Relaxed structures: Ia-3d Y3Al5O12(110) on F-43m SiC(110)

1 cell of Y3Al5O12(110) on 8 of SiC(110), with [1-11] along [1-1-2]; the film is strained by +2.7% and +2.7% in the plane and −1.6% along its normal. The learned potential PET-MAD placed the film on the substrate, for up to three pairs of terminations. DFT then relaxed up to 6 Å on each side of the interface, with the rest of the substrate held and the rest of the film rigid, and the same atoms of each slab alone.

The interface (50 Al, 96 C, 120 O, 96 Si and 30 Y atoms), relaxed in r2SCAN+rVV10:
392
Lattice="6.1523 8.7007 0 -6.1523 8.7007 0 0 0 53.76" pbc="T T F"
C -0.002 1.129 7.364
C -3.079 5.48 7.364
C -0.002 5.48 7.364
C 3.074 5.479 7.364
C -3.079 9.83 7.364
C -0.002 9.83 7.364
C 3.074 9.83 7.364
C -0.002 14.18 7.364
Si -1.542 6.303 7.601
Si 1.534 6.303 7.601
Si -4.618 10.653 7.601
Si -1.542 10.653 7.601
Si 1.534 10.653 7.601
Si 4.611 10.653 7.601
Si -1.542 15.003 7.601
Si 1.534 15.003 7.601
Si -0.001 0.003 8.833
Si -3.077 4.353 8.833
Si -0.001 4.353 8.833
Si 3.075 4.353 8.833
Si -3.077 8.703 8.833
Si -0.001 8.703 8.833
Si 3.075 8.703 8.833
Si -0.001 13.054 8.833
C -1.54 3.291 8.87
C 1.536 3.291 8.87
C -4.616 7.641 8.87
C -1.54 7.641 8.87
C 1.536 7.641 8.87
C 4.612 7.641 8.87
C -1.54 11.992 8.87
C 1.536 11.992 8.87
C -0.002 1.085 10.415
Si 1.537 2.173 10.441
C -3.078 5.435 10.415
C -0.002 5.435 10.415
C 3.075 5.435 10.415
Si -1.539 6.523 10.441
Si 1.537 6.523 10.441
Si 4.613 6.523 10.441
C -3.078 9.785 10.415
C -0.002 9.785 10.415
C 3.075 9.785 10.415
Si -1.539 10.873 10.441
Si 1.537 10.873 10.441
Si 4.613 10.874 10.441
C -0.002 14.136 10.415
Si 1.537 15.224 10.441
Si -0.001 0.003 11.956
C -1.54 3.267 11.96
C 1.536 3.267 11.96
Si -3.077 4.353 11.956
Si -0.001 4.353 11.956
Si 3.075 4.353 11.956
C -4.616 7.617 11.96
C -1.54 7.617 11.96
C 1.536 7.617 11.96
C 4.613 7.617 11.96
Si -3.077 8.703 11.956
Si -0.001 8.703 11.956
Si 3.075 8.703 11.956
C -1.54 11.967 11.96
C 1.536 11.967 11.96
Si -0.001 13.053 11.956
C 0 1.088 13.494
Si -1.538 2.175 13.494
Si 1.538 2.175 13.494
C -3.076 5.438 13.494
C 0 5.438 13.494
C 3.076 5.438 13.494
Si -4.614 6.526 13.494
Si -1.538 6.526 13.494
Si 1.538 6.526 13.494
Si 4.614 6.526 13.494
C -3.076 9.788 13.494
C 0 9.788 13.494
C 3.076 9.788 13.494
Si -1.538 10.876 13.494
Si 1.538 10.876 13.494
C 0 14.139 13.494
Si 0 0 15.032
C -1.538 3.263 15.032
C 1.538 3.263 15.032
Si -3.076 4.35 15.032
Si 0 4.35 15.032
Si 3.076 4.35 15.032
C -4.614 7.613 15.032
C -1.538 7.613 15.032
C 1.538 7.613 15.032
C 4.614 7.613 15.032
Si -3.076 8.701 15.032
Si 0 8.701 15.032
Si 3.076 8.701 15.032
C -1.538 11.963 15.032
C 1.538 11.963 15.032
Si 0 13.051 15.032
C 0 1.088 16.57
Si -1.538 2.175 16.57
Si 1.538 2.175 16.57
C -3.076 5.438 16.57
C 0 5.438 16.57
C 3.076 5.438 16.57
Si -4.614 6.526 16.57
Si -1.538 6.526 16.57
Si 1.538 6.526 16.57
Si 4.614 6.526 16.57
C -3.076 9.788 16.57
C 0 9.788 16.57
C 3.076 9.788 16.57
Si -1.538 10.876 16.57
Si 1.538 10.876 16.57
C 0 14.139 16.57
Si 0 0 18.108
C -1.538 3.263 18.108
C 1.538 3.263 18.108
Si -3.076 4.35 18.108
Si 0 4.35 18.108
Si 3.076 4.35 18.108
C -4.614 7.613 18.108
C -1.538 7.613 18.108
C 1.538 7.613 18.108
C 4.614 7.613 18.108
Si -3.076 8.701 18.108
Si 0 8.701 18.108
Si 3.076 8.701 18.108
C -1.538 11.963 18.108
C 1.538 11.963 18.108
Si 0 13.051 18.108
C -0.002 1.081 19.647
Si -1.535 2.174 19.629
C -3.081 5.446 19.635
C -0.002 5.438 19.639
Si -1.533 6.53 19.646
C 3.069 9.796 19.626
Si -4.613 10.872 19.641
C 3.07 5.439 19.657
Si 1.526 6.526 19.656
Si 4.61 6.519 19.651
C -3.081 9.776 19.655
C -0.007 9.784 19.676
Si -1.546 10.869 19.658
Si 1.521 10.879 19.656
C -0.006 14.135 19.657
Si 1.531 15.228 19.66
C -1.54 3.27 21.138
Si 3.059 8.68 21.122
Si 3.057 13.043 21.145
C 1.54 3.259 21.161
Si 0.007 4.354 21.175
Si 3.064 4.36 21.211
C -4.626 7.592 21.214
C -1.532 7.596 21.18
C 1.523 7.604 21.203
C 4.605 7.596 21.185
Si -3.067 8.677 21.201
Si -0.014 8.702 21.248
C -1.553 11.967 21.196
C 1.511 11.96 21.196
Si -0.018 13.05 21.216
Si -0.005 17.383 21.187
C 3.05 9.841 22.62
Si 4.619 10.852 22.646
C 0.002 1.089 22.708
C 0.012 5.423 22.733
C -3.09 5.468 22.693
Si -1.526 6.508 22.738
C -3.064 9.773 22.745
Si -4.597 10.85 22.678
C 3.061 5.457 22.774
Si 1.52 6.536 22.8
Si 4.594 6.538 22.791
Si -1.546 10.874 22.764
Si 1.505 10.885 22.784
C -0.041 14.131 22.772
Si 1.504 15.221 22.812
C -0.022 9.797 22.863
Si 3.026 8.554 23.863
Si 3.09 12.833 23.916
C -1.545 3.219 24.112
C -1.544 12.225 24.086
C 1.559 3.189 24.175
Si 0.012 4.214 24.177
C -1.557 7.545 24.209
C 4.567 7.737 24.244
Si -3.056 8.554 24.193
Si 6.131 8.704 24.245
Si 2.954 4.373 24.347
C -4.664 7.63 24.284
C 1.57 7.669 24.317
C 1.598 11.987 24.27
Si -0.046 8.572 24.393
Si 0.092 13.023 24.468
O 0.12 1.046 25.699
O -0.125 4.798 25.668
O -3.301 9.273 25.72
Al -4.415 10.703 25.705
O 2.669 5.184 25.753
O -0.227 8.826 26.046
Al -4.413 7.638 26.327
Y -1.604 2.665 26.375
Y 3.513 7.127 26.402
Y -1.055 6.546 26.454
Al -0.09 14.174 26.63
O -3.275 6.312 26.74
O -0.217 15.978 26.74
O 0.009 11.373 27.065
O -3.822 11.489 27.107
O 4.021 9.341 27.293
O -1.635 13.716 27.295
Al 0.066 9.726 27.53
O -1.613 4.496 27.621
Al 2.706 4.49 27.632
Al 5.835 8.943 27.725
Al -3.382 4.88 27.932
O -4.664 8.563 27.916
O 0.983 13.909 28.055
O -0.209 2.099 28.32
O 1.049 4.948 28.348
O 1.48 8.983 28.298
O 2.665 11.74 28.361
O 3.057 6.599 28.502
O -0.845 7.336 28.499
Al 2.873 9.984 28.582
Al -0.303 3.897 28.688
Y -3.218 10.066 28.729
Y -0.592 12.416 28.784
O -0.988 10.063 29.106
O -2.811 12.341 29.218
O 5.404 8.219 29.372
O -3.071 5.607 29.553
Y 1.144 6.976 29.589
Al -1.897 6.915 29.827
Al 4.221 6.915 29.786
Y 1.157 15.584 29.845
O -3.062 8.2 30.196
O -0.771 14.352 30.229
O -0.939 3.711 30.332
O 3.359 10.057 30.299
Y -0.403 1.488 30.746
Al -0.346 10.143 30.782
O -4.097 10.606 30.766
O 0.273 11.827 30.824
Al -3.496 12.307 30.825
Y 2.732 12.27 30.763
O -0.691 6.458 31.027
O 3.038 7.349 31.022
O 1.458 4.83 31.198
O 0.873 8.933 31.157
O -5.28 8.382 31.653
O 1.46 14.086 31.653
Al -0.372 4.71 31.826
Al -3.449 9.059 31.826
Al 2.704 9.061 31.826
Al -0.372 13.41 31.825
O -1.616 9.735 31.999
O -2.204 12.733 31.998
O -2.209 4.563 32.494
O 4.543 9.208 32.494
O -0.016 2.989 32.656
O 2.348 10.783 32.655
O -2.854 7.487 32.798
O -0.965 14.983 32.798
Al -3.441 5.801 32.851
Y 2.697 5.805 32.864
Y -0.367 7.964 32.864
Al -0.379 16.67 32.851
O 0.252 5.747 33.321
O 2.084 8.025 33.32
O -3.831 9.93 33.498
O 0.007 12.538 33.498
Al 1.171 2.533 33.908
Y -1.911 11.236 33.91
Al 1.16 11.236 33.908
Y 4.242 11.235 33.915
O 2.323 3.833 34.324
O 0.01 9.935 34.324
O -4.062 5.752 34.503
O 0.239 16.72 34.504
Al -0.382 5.802 34.97
O 3.304 6.277 35.018
O -0.972 7.491 35.019
Y -3.45 7.964 34.955
Al 2.715 7.967 34.969
Y -0.369 14.505 34.955
O -0.006 2.08 35.168
O 2.337 11.689 35.168
O -1.61 4.555 35.325
O 3.942 9.216 35.325
O -2.205 9.745 35.822
O -1.615 12.724 35.822
Al 2.705 4.709 35.995
Al -0.372 9.06 35.995
Al 5.78 9.059 35.996
Al 2.704 13.41 35.995
O 0.872 5.394 36.169
O 1.461 8.372 36.168
O -4.686 8.904 36.666
O 0.865 13.567 36.666
O -3.081 6.43 36.824
O -0.74 16.041 36.824
O 2.105 3.141 36.972
Y -0.376 3.614 37.035
Al -3.458 10.152 37.021
Y 2.707 10.155 37.035
O 0.228 10.628 36.972
Al -0.361 12.318 37.021
O -0.985 1.402 37.488
O 3.317 12.369 37.487
O 3.087 5.584 37.666
O -0.753 8.185 37.665
Al -1.904 6.884 38.082
Y 1.165 6.886 38.079
Al 4.237 6.886 38.083
Y 1.167 15.586 38.076
O -0.753 5.581 38.493
O 3.084 8.188 38.494
O -2.826 10.096 38.67
O -0.992 12.373 38.671
Al -0.365 1.452 39.14
Y -0.379 10.156 39.126
Y -3.441 12.315 39.126
Al 2.697 12.319 39.139
O 0.222 3.138 39.192
O 2.109 10.633 39.193
O -3.091 7.339 39.336
O -0.728 15.132 39.336
O -5.286 8.914 39.496
O 1.467 13.558 39.496
O 1.46 5.385 39.992
O 0.872 8.382 39.992
Al -0.372 4.709 40.164
Al -3.449 9.061 40.165
Al 2.704 9.059 40.166
Al -0.371 13.411 40.165
O -2.204 4.032 40.337
O 4.537 9.735 40.338
O -1.609 9.208 40.834
O -2.21 13.264 40.833
O -3.804 10.783 40.994
O -0.016 11.69 40.995
Y -3.496 5.81 41.249
Al 2.723 5.791 41.181
O -1.022 6.294 41.181
O 3.323 7.475 41.162
Al -0.375 7.976 41.219
Y -0.372 16.651 41.248
O -4.064 7.999 41.722
O 0.275 14.463 41.678
O 0.062 3.88 41.768
O 2.349 9.959 41.81
Y 4.227 11.275 42.125
Al 1.193 2.602 42.241
Al 1.181 11.227 42.195
Y -1.915 11.208 42.279
O -0.034 1.367 42.598
O 2.271 12.581 42.592
O 2.091 5.677 42.819
O 0.314 8 42.844
Y -0.153 5.701 43.209
O 5.229 7.461 43.415
Y 2.901 7.765 43.396
Al -3.614 8.122 43.441
Al -0.297 14.474 43.392
O 0.069 10.696 43.468
O -3.814 11.747 43.496
O -1.522 13.189 43.608
O -2.216 9.215 43.667
O -1.686 4.047 43.824
O -3 6.452 43.868
O 3.968 9.688 44.096
Al -0.286 0.839 44.322
Al -0.398 9.003 44.309
Al 2.63 13.268 44.343
Al 2.937 4.537 44.431
O -4.789 8.886 44.494
O 0.893 13.87 44.542
O 2.906 6.261 45.138
O -0.589 7.239 45.074
Al 2.638 10.172 45.083
O 1.648 8.751 45.189
O 0.62 4.818 45.254
O 2.116 11.746 45.32
Y -0.347 12.071 45.311
Al -0.861 3.828 45.415
O -0.386 2.152 45.548
Al -2.236 6.723 45.623
Y -3.089 10.011 45.673
O -0.836 10.018 45.761
O -2.539 12.232 45.803
O -2.142 5.007 46.051
Y 1.186 6.709 46.153
O -2.928 8.023 46.455

The strained slab of Ia-3d Y3Al5O12(110) alone (50 Al, 120 O and 30 Y atoms), relaxed in r2SCAN+rVV10:
200
Lattice="6.1523 8.7007 0 -6.1523 8.7007 0 0 0 34.56" pbc="T T F"
O -0.181 3.774 6.717
O -0.117 1.265 7.421
Al 0.949 2.651 7.373
Y 4.245 11.23 7.356
O 0.434 7.791 7.627
O 2.023 5.542 7.68
Y -0.182 5.76 7.95
O -2.944 6.015 7.951
O 5.068 7.473 8.03
Y 2.601 7.568 8.167
Al -3.264 7.653 8.316
O -3.799 11.506 8.272
O -2.114 8.9 8.409
O -1.564 13.218 8.442
Al -0.584 14.602 8.433
O 3.531 9.716 8.628
O 0.624 10.416 8.79
O -1.767 3.976 8.938
Al 2.773 4.52 9.007
Al -0.277 8.81 9.007
Al 5.814 8.904 8.976
O -4.695 8.278 9.11
O 0.887 14.115 9.205
Al 2.709 13.536 9.288
O 0.755 4.716 9.767
O -0.026 1.837 9.947
O 3.1 6.208 9.945
O -0.809 7.143 9.899
O 1.521 8.429 9.918
Al 2.225 10.1 9.858
Y -0.324 12.032 9.93
Y -3.308 10.059 10.039
O 2.125 11.967 10.021
Al -0.494 3.552 10.136
O -2.849 12.227 10.55
O -1.105 9.926 10.589
O 5.349 8.08 10.66
O -3.115 5.623 10.837
Y 1.113 6.674 11.171
Al 4.186 6.798 11.201
Al -1.935 6.874 11.223
Y 1.093 15.496 11.291
O -3.144 8.129 11.566
O 3.09 10.016 11.609
O -0.789 14.239 11.591
O -1.108 3.566 11.766
Y -0.495 1.353 12.143
Al -0.454 10.052 12.218
O -4.162 10.515 12.198
O 0.154 11.735 12.204
Y 2.61 12.145 12.214
Al -3.53 12.191 12.18
O 2.997 7.232 12.435
O -0.797 6.341 12.451
O 1.383 4.721 12.568
O 0.757 8.814 12.61
O -5.377 8.285 13.055
O 1.363 13.989 13.056
Al -0.469 4.613 13.228
Al -3.546 8.961 13.229
Al 2.606 8.963 13.228
Al -0.469 13.312 13.227
O -1.713 9.638 13.401
O -2.301 12.636 13.401
O -2.307 4.466 13.896
O 4.446 9.111 13.897
O -0.113 2.892 14.058
O 2.251 10.685 14.057
O -2.951 7.389 14.2
O -1.062 14.885 14.2
Al -3.538 5.703 14.254
Y 2.6 5.708 14.266
Y -0.464 7.866 14.266
Al -0.476 16.572 14.254
O 0.155 5.649 14.723
O 1.987 7.927 14.723
O -3.928 9.832 14.9
O -0.09 12.441 14.9
Al 1.073 2.435 15.311
Y -2.008 11.138 15.313
Al 1.063 11.138 15.31
Y 4.145 11.138 15.317
O 2.226 3.735 15.726
O -0.087 9.837 15.727
O 1.993 14.355 15.905
O 0.142 16.622 15.906
Al -0.479 5.704 16.372
O 3.207 6.18 16.42
O -1.069 7.394 16.421
Y -3.547 7.867 16.358
Al 2.618 7.87 16.372
Y -0.466 14.408 16.357
O -0.103 1.982 16.57
O 2.239 11.592 16.57
O -1.707 4.457 16.728
O 3.845 9.118 16.727
O -2.302 9.648 17.224
O -1.713 12.627 17.225
Al 2.607 4.612 17.397
Al -0.469 8.963 17.397
Al 5.683 8.961 17.398
Al 2.607 13.312 17.397
O 0.775 5.297 17.571
O 1.364 8.275 17.57
O -4.783 8.806 18.068
O 0.768 13.47 18.069
O -3.178 6.332 18.226
O -0.837 15.944 18.226
O 2.008 3.043 18.374
Y -0.473 3.516 18.438
Al -3.555 10.054 18.424
Y 2.609 10.057 18.437
O 0.131 10.531 18.374
Al -0.458 12.22 18.423
O 5.07 10.005 18.89
O 3.22 12.271 18.889
O 2.99 5.487 19.068
O -0.85 8.087 19.068
Al -2.001 6.787 19.484
Y 1.068 6.788 19.481
Al 4.139 6.788 19.486
Y 1.069 15.489 19.478
O -0.85 5.483 19.895
O 2.987 8.091 19.896
O -2.923 9.998 20.073
O -1.089 12.276 20.073
Al -0.462 1.354 20.542
Y -0.476 10.059 20.529
Y -3.538 12.217 20.528
Al 2.6 12.221 20.541
O 0.125 3.041 20.594
O 2.012 10.535 20.595
O -3.189 7.241 20.738
O -0.825 15.034 20.738
O -5.383 8.816 20.898
O 1.37 13.46 20.899
O 1.363 5.288 21.395
O 0.775 8.285 21.394
Al -0.469 4.612 21.567
Al -3.546 8.963 21.567
Al 2.607 8.962 21.568
Al -0.469 13.313 21.567
O -2.301 3.935 21.74
O 4.439 9.638 21.74
O -1.706 9.111 22.236
O -2.307 13.166 22.235
O -3.901 10.685 22.396
O -0.113 11.592 22.397
Al 2.626 5.693 22.584
O -1.119 6.197 22.583
O 3.226 7.377 22.564
Al -0.472 7.879 22.621
Y -3.593 5.713 22.651
Y -0.47 16.554 22.65
O -4.161 7.901 23.124
O 0.178 14.365 23.08
O -0.035 3.782 23.171
O 2.252 9.861 23.212
Y 4.13 11.177 23.527
Al 1.096 2.504 23.643
Al 1.084 11.129 23.598
Y -2.013 11.11 23.681
O -0.131 1.27 24
O 2.174 12.484 23.994
O 1.994 5.58 24.221
O 0.217 7.902 24.246
Y -0.25 5.604 24.611
O 5.132 7.364 24.817
Y 2.804 7.668 24.798
Al -3.711 8.025 24.843
Al -0.394 14.376 24.794
O -0.028 10.599 24.87
O -3.911 11.649 24.899
O -1.619 13.091 25.01
O -2.313 9.118 25.07
O -1.783 3.95 25.226
O -3.097 6.354 25.27
O 3.871 9.591 25.498
Al -0.384 0.741 25.724
Al -0.495 8.905 25.712
Al 2.533 13.17 25.745
Al 2.84 4.439 25.833
O -4.886 8.789 25.896
O 0.796 13.772 25.945
O 2.809 6.163 26.54
O -0.686 7.142 26.476
Al 2.541 10.074 26.485
O 1.551 8.653 26.591
O 0.522 4.721 26.656
O 2.018 11.648 26.722
Y -0.444 11.973 26.713
Al -0.958 3.73 26.817
O -0.483 2.054 26.95
Al -2.334 6.626 27.025
Y -3.186 9.914 27.075
O -0.934 9.921 27.163
O -2.637 12.135 27.205
O -2.239 4.91 27.453
Y 1.089 6.612 27.556
O -3.025 7.926 27.857
